Relaxed point defects in MgZr6N (P-1)

Each is one defect in a periodic cell, named by the atoms that it adds and removes. Nearby atoms may have rearranged, and its site needn't be the most stable one. Unless it was free, the lattice is the bulk crystal's, which may come from another functional.

One interstitial H atom (HMg4N4Zr24), relaxed in r2SCAN with the lattice free:
33
Lattice="-3.0274 -4.9877 -5.4352 0.7731 -1.7812 10.8417 -7.5236 4.9237 5.4813" pbc="T T T"
Zr -2.594 -4.427 -2.426
Zr -5.134 -3.324 -1.487
Zr -7.862 -1.674 -0.864
Zr -2.566 -1.645 -0.862
Mg -0.03 0.011 0.041
Zr -2.726 -4.256 0.866
Zr -5.41 -2.586 1.505
Zr -7.959 -1.496 2.438
Zr -2.645 -1.471 2.448
N -3.753 -3.396 2.715
N -3.754 2.453 2.738
Zr -4.84 0.506 3.013
Zr -2.097 -4.215 3.911
Zr -7.382 1.607 3.965
Zr -4.792 -2.543 4.558
Mg -2.249 -0.909 5.447
Mg -7.509 -0.977 5.458
Zr -4.958 0.703 6.31
Zr -2.412 -3.489 6.92
Zr -7.675 2.335 6.923
Zr -4.94 -2.375 7.863
N -0.735 -4.262 8.121
N -6.015 1.559 8.151
Zr -7.078 -0.375 8.446
Zr -1.829 -0.335 8.433
Zr -4.331 0.794 9.345
Zr -7.073 2.433 9.962
Mg -4.529 -1.777 10.847
Zr -1.941 -0.182 11.73
Zr -7.267 -0.255 11.759
H -6.57 1.635 11.76
Zr -4.635 1.412 12.371
Zr -7.169 2.617 13.406

One N vacancy (Mg6N5Zr36), relaxed in r2SCAN:
47
Lattice="-7.523 4.9073 5.4751 -0.7536 1.7837 -10.8105 -8.2987 -5.0246 -5.3818" pbc="T T T"
Zr -8.564 -2.699 -13.156
Zr -5.866 -1.444 -12.442
Zr -11.14 -1.56 -12.27
Zr -3.314 0.123 -11.682
Zr -13.886 0.068 -11.617
Zr -8.638 0.167 -11.521
Mg -0.79 1.785 -10.755
Zr -8.756 -2.538 -9.84
Zr -6.175 -0.85 -9.4
Zr -11.452 -0.876 -9.255
Zr -3.45 0.32 -8.4
Zr -13.993 0.234 -8.318
Zr -8.698 0.278 -8.315
N -4.54 -1.622 -8.133
N -9.786 -1.658 -8.028
N -9.763 4.187 -8.046
Zr -10.901 2.264 -7.786
Zr -5.623 2.316 -7.835
Zr -8.152 -2.43 -6.761
Zr -8.17 3.326 -6.789
Zr -5.57 -0.742 -6.321
Zr -10.857 -0.806 -6.193
Mg -13.582 0.913 -5.388
Mg -3.014 0.872 -5.39
Mg -8.267 0.715 -5.299
Zr -10.992 2.433 -4.493
Zr -5.738 2.477 -4.511
Zr -8.437 4.114 -3.847
Zr -8.46 -1.836 -3.719
Zr -5.762 -0.581 -3.005
Zr -10.948 -0.636 -2.9
N -6.775 3.326 -2.652
Zr -13.152 1.349 -2.371
Zr -7.856 1.393 -2.368
Zr -2.578 1.425 -2.38
Zr -5.113 2.538 -1.458
Zr -10.397 2.503 -1.431
Zr -7.813 4.175 -0.793
Mg -5.238 -0.04 -0.024
Mg -10.548 -0.078 0.062
Zr -13.212 1.461 0.835
Zr -7.963 1.559 0.931
Zr -2.714 1.622 0.902
Zr -5.381 3.326 1.484
Zr -10.709 3.187 1.584
Zr -7.928 4.336 2.531
N -3.787 2.465 2.741
